Relaxed structures: Ca2AgAl7

One point defect at a time was put into Ca2AgAl7: Ca-on-Al antisite (site 1 of 5); Al vacancy (site 4 of 5); Ag vacancy. The perfect cell has 40 atoms. Its lattice was held, and the atoms relaxed.

A neutral Ca-on-Al antisite (site 1 of 5) in Ca2AgAl7 (P4mm), 40-atom cell, relaxed in r2SCAN:
{"group": "I4mm", "cell": {"a": 8.425, "c": 23.225}, "sites": [["Ag", "2a", 0, 0, 0.327], ["Ag", "2a", 0, 0, 0.8066], ["Ag", "4b", 0, 0.5, 0.3053], ["Al", "2a", 0, 0, 0.6943], ["Al", "4b", 0, 0.5, 0.1963], ["Al", "8c", 0.2469, 0.2469, 0.9453], ["Al", "8c", 0.247, 0.247, 0.555], ["Al", "8d", 0, 0.2491, 0.8754], ["Al", "8d", 0, 0.2515, 0.6247], ["Al", "8d", 0, 0.2573, 0.1219], ["Al", "8d", 0, 0.2651, 0.3779], ["Ca", "2a", 0, 0, 0.0044], ["Ca", "2a", 0, 0, 0.21], ["Ca", "2a", 0, 0, 0.4924], ["Ca", "4b", 0, 0.5, 0.0014], ["Ca", "8c", 0.2363, 0.2363, 0.754]]}

A neutral Ca-on-Al antisite (site 1 of 5) in Ca2AgAl7 (P4mm), 40-atom cell, relaxed in PBEsol:
{"group": "I4mm", "cell": {"a": 8.369, "c": 23.155}, "sites": [["Ag", "2a", 0, 0, 0.3258], ["Ag", "2a", 0, 0, 0.8064], ["Ag", "4b", 0, 0.5, 0.3054], ["Al", "2a", 0, 0, 0.6957], ["Al", "4b", 0, 0.5, 0.1971], ["Al", "8c", 0.246, 0.246, 0.5546], ["Al", "8c", 0.2462, 0.2462, 0.9455], ["Al", "8d", 0, 0.2487, 0.8747], ["Al", "8d", 0, 0.2507, 0.6252], ["Al", "8d", 0, 0.2562, 0.1219], ["Al", "8d", 0, 0.2644, 0.3778], ["Ca", "2a", 0, 0, 0.0052], ["Ca", "2a", 0, 0, 0.2094], ["Ca", "2a", 0, 0, 0.4919], ["Ca", "4b", 0, 0.5, 0.0015], ["Ca", "8c", 0.2374, 0.2374, 0.7539]]}

A neutral Ca-on-Al antisite (site 1 of 5) in Ca2AgAl7 (P4mm), 40-atom cell, relaxed in r2SCAN+SOC:
{"group": "I4mm", "cell": {"a": 8.424, "c": 23.221}, "sites": [["Ag", "2a", 0, 0, 0.327], ["Ag", "2a", 0, 0, 0.8067], ["Ag", "4b", 0, 0.5, 0.3053], ["Al", "2a", 0, 0, 0.6944], ["Al", "4b", 0, 0.5, 0.1964], ["Al", "8c", 0.2469, 0.2469, 0.9453], ["Al", "8c", 0.247, 0.247, 0.555], ["Al", "8d", 0, 0.2491, 0.8753], ["Al", "8d", 0, 0.2514, 0.6247], ["Al", "8d", 0, 0.2573, 0.1219], ["Al", "8d", 0, 0.2651, 0.3779], ["Ca", "2a", 0, 0, 0.0043], ["Ca", "2a", 0, 0, 0.21], ["Ca", "2a", 0, 0, 0.4924], ["Ca", "4b", 0, 0.5, 0.0014], ["Ca", "8c", 0.2363, 0.2363, 0.754]]}

A neutral Al vacancy (site 4 of 5) in Ca2AgAl7 (P4mm), 40-atom cell, relaxed in r2SCAN:
{"group": "Imm2", "cell": {"a": 8.425, "b": 8.425, "c": 23.225}, "sites": [["Ag", "4d", 0, 0.2412, 0.3082], ["Ag", "4d", 0, 0.2489, 0.8072], ["Al", "2a", 0, 0, 0.1259], ["Al", "2a", 0, 0, 0.3801], ["Al", "2a", 0, 0, 0.6258], ["Al", "2a", 0, 0, 0.8781], ["Al", "2b", 0, 0.5, 0.1276], ["Al", "2b", 0, 0.5, 0.6262], ["Al", "2b", 0, 0.5, 0.8756], ["Al", "4c", 0.2239, 0.5, 0.4401], ["Al", "4c", 0.2451, 0.5, 0.9475], ["Al", "4c", 0.2459, 0.5, 0.0573], ["Al", "4c", 0.2474, 0.5, 0.5539], ["Al", "4d", 0, 0.249, 0.6971], ["Al", "4d", 0, 0.2514, 0.1979], ["Al", "8e", 0.2484, 0.256, 0.8764], ["Al", "8e", 0.2497, 0.2479, 0.126], ["Ca", "4c", 0.2471, 0.5, 0.7514], ["Ca", "4c", 0.2485, 0, 0.7539], ["Ca", "4d", 0, 0.2419, 0.9991], ["Ca", "4d", 0, 0.243, 0.5027]]}

A neutral Al vacancy (site 4 of 5) in Ca2AgAl7 (P4mm), 40-atom cell, relaxed in PBEsol:
{"group": "Imm2", "cell": {"a": 8.369, "b": 8.369, "c": 23.155}, "sites": [["Ag", "4d", 0, 0.2443, 0.3087], ["Ag", "4d", 0, 0.2471, 0.8074], ["Al", "2a", 0, 0, 0.1254], ["Al", "2a", 0, 0, 0.3794], ["Al", "2a", 0, 0, 0.6259], ["Al", "2a", 0, 0, 0.8794], ["Al", "2b", 0, 0.5, 0.1288], ["Al", "2b", 0, 0.5, 0.6264], ["Al", "2b", 0, 0.5, 0.8749], ["Al", "4c", 0.211, 0.5, 0.4391], ["Al", "4c", 0.2438, 0.5, 0.0572], ["Al", "4c", 0.2448, 0.5, 0.9476], ["Al", "4c", 0.2467, 0.5, 0.5527], ["Al", "4d", 0, 0.2487, 0.698], ["Al", "4d", 0, 0.2497, 0.1991], ["Al", "8e", 0.2489, 0.256, 0.8759], ["Al", "8e", 0.2494, 0.2469, 0.1263], ["Ca", "4c", 0.2471, 0.5, 0.7513], ["Ca", "4c", 0.2493, 0, 0.7531], ["Ca", "4d", 0, 0.2403, 0.504], ["Ca", "4d", 0, 0.2408, 0.9983]]}

A neutral Al vacancy (site 4 of 5) in Ca2AgAl7 (P4mm), 40-atom cell, relaxed in r2SCAN+SOC:
{"group": "Imm2", "cell": {"a": 8.424, "b": 8.424, "c": 23.221}, "sites": [["Ag", "4d", 0, 0.2512, 0.8072], ["Ag", "4d", 0, 0.2589, 0.3082], ["Al", "2a", 0, 0, 0.1276], ["Al", "2a", 0, 0, 0.6262], ["Al", "2a", 0, 0, 0.8756], ["Al", "2b", 0, 0.5, 0.1259], ["Al", "2b", 0, 0.5, 0.38], ["Al", "2b", 0, 0.5, 0.6258], ["Al", "2b", 0, 0.5, 0.8781], ["Al", "4c", 0.224, 0, 0.4401], ["Al", "4c", 0.2451, 0, 0.9474], ["Al", "4c", 0.2459, 0, 0.0573], ["Al", "4c", 0.2474, 0, 0.5539], ["Al", "4d", 0, 0.2487, 0.1979], ["Al", "4d", 0, 0.2511, 0.6971], ["Al", "8e", 0.2485, 0.2441, 0.8764], ["Al", "8e", 0.2497, 0.2521, 0.1261], ["Ca", "4c", 0.247, 0, 0.7514], ["Ca", "4c", 0.2486, 0.5, 0.7539], ["Ca", "4d", 0, 0.257, 0.5026], ["Ca", "4d", 0, 0.2581, 0.9991]]}

A neutral Ag vacancy in Ca2AgAl7 (P4mm), 40-atom cell, relaxed in r2SCAN:
{"group": "I4mm", "cell": {"a": 8.425, "c": 23.225}, "sites": [["Ag", "2a", 0, 0, 0.8079], ["Ag", "4b", 0, 0.5, 0.3078], ["Al", "2a", 0, 0, 0.1995], ["Al", "2a", 0, 0, 0.6982], ["Al", "4b", 0, 0.5, 0.1974], ["Al", "8c", 0.2472, 0.2472, 0.4455], ["Al", "8c", 0.2488, 0.2488, 0.5563], ["Al", "8d", 0, 0.2417, 0.3734], ["Al", "8d", 0, 0.2481, 0.1263], ["Al", "8d", 0, 0.2497, 0.6271], ["Al", "8d", 0, 0.2502, 0.8766], ["Ca", "2a", 0, 0, 0.0016], ["Ca", "2a", 0, 0, 0.5007], ["Ca", "4b", 0, 0.5, 0.0011], ["Ca", "8c", 0.2486, 0.2486, 0.2522]]}

A neutral Ag vacancy in Ca2AgAl7 (P4mm), 40-atom cell, relaxed in PBEsol:
{"group": "I4mm", "cell": {"a": 8.369, "c": 23.155}, "sites": [["Ag", "2a", 0, 0, 0.8083], ["Ag", "4b", 0, 0.5, 0.3077], ["Al", "2a", 0, 0, 0.2041], ["Al", "2a", 0, 0, 0.6988], ["Al", "4b", 0, 0.5, 0.1984], ["Al", "8c", 0.2457, 0.2457, 0.4454], ["Al", "8c", 0.2498, 0.2498, 0.0561], ["Al", "8d", 0, 0.2394, 0.3714], ["Al", "8d", 0, 0.2464, 0.1276], ["Al", "8d", 0, 0.2503, 0.6271], ["Al", "8d", 0, 0.2512, 0.8764], ["Ca", "2a", 0, 0, 0.5021], ["Ca", "2a", 0, 0, 0.9997], ["Ca", "4b", 0, 0.5, 0.0007], ["Ca", "8c", 0.2499, 0.2499, 0.7516]]}

A neutral Ag vacancy in Ca2AgAl7 (P4mm), 40-atom cell, relaxed in r2SCAN+SOC:
{"group": "I4mm", "cell": {"a": 8.424, "c": 23.221}, "sites": [["Ag", "2a", 0, 0, 0.8079], ["Ag", "4b", 0, 0.5, 0.3078], ["Al", "2a", 0, 0, 0.1996], ["Al", "2a", 0, 0, 0.6982], ["Al", "4b", 0, 0.5, 0.1975], ["Al", "8c", 0.2472, 0.2472, 0.4455], ["Al", "8c", 0.2488, 0.2488, 0.5563], ["Al", "8d", 0, 0.2418, 0.3734], ["Al", "8d", 0, 0.2481, 0.1263], ["Al", "8d", 0, 0.2497, 0.6271], ["Al", "8d", 0, 0.2502, 0.8765], ["Ca", "2a", 0, 0, 0.0016], ["Ca", "2a", 0, 0, 0.5007], ["Ca", "4b", 0, 0.5, 0.001], ["Ca", "8c", 0.2486, 0.2486, 0.2522]]}
